Relaxed crystal structures

BaGe7P12 (R-3), relaxed in r2SCAN+rVV10:
{"group": "R-3", "cell": {"a": 12.664, "c": 9.278}, "sites": [["Ba", "3a", 0, 0, 0], ["Ge", "3b", 0, 0, 0.5], ["Ge", "18f", 0.0298, 0.4284, 0.0465], ["P", "18f", 0.0063, 0.5707, 0.705], ["P", "18f", 0.0674, 0.8949, 0.683]]}

BaGe7P12 (R-3), relaxed in r2SCAN+rVV10:
{"group": "R-3", "cell": {"a": 15.582, "c": 7.261}, "sites": [["Ge", "3a", 0, 0, 0], ["Ba", "3b", 0, 0, 0.5], ["Ge", "18f", 0.207, 0.2233, 0.0402], ["P", "18f", 0.1647, 0.1072, 0.8071], ["P", "18f", 0.292, 0.1871, 0.2651]]}

Cu4SiP8 (I41/a), relaxed in r2SCAN+rVV10:
{"group": "I4_1/a", "origin": 2, "cell": {"a": 12.132, "c": 5.691}, "sites": [["Cu", "16f", 0.0112, 0.0479, 0.6895], ["Si", "4a", 0, 0.25, 0.125], ["P", "16f", 0.0883, 0.135, 0.3715], ["P", "16f", 0.1533, 0.478, 0.1045]]}

Cu4SiP8 (I41/a), relaxed in PBEsol:
{"group": "I4_1/a", "origin": 2, "cell": {"a": 12.062, "c": 5.68}, "sites": [["Cu", "16f", 0.0082, 0.047, 0.6914], ["Si", "4a", 0, 0.25, 0.125], ["P", "16f", 0.0875, 0.1329, 0.3725], ["P", "16f", 0.1522, 0.4789, 0.1052]]}

MoMn2P12 (C2/c), relaxed in r2SCAN+rVV10:
{"group": "C2/c", "cell": {"a": 15.941, "b": 5.709, "c": 10.547, "beta": 115.93}, "sites": [["Mo", "4e", 0, 0.1955, 0.25], ["Mn", "8f", 0.1806, 0.309, 0.0457], ["P", "8f", 0.0332, 0.455, 0.9265], ["P", "8f", 0.0615, 0.1396, 0.6667], ["P", "8f", 0.1164, 0.052, 0.5042], ["P", "8f", 0.153, 0.3245, 0.2406], ["P", "8f", 0.1781, 0.324, 0.8363], ["P", "8f", 0.2271, 0.3235, 0.5753]]}
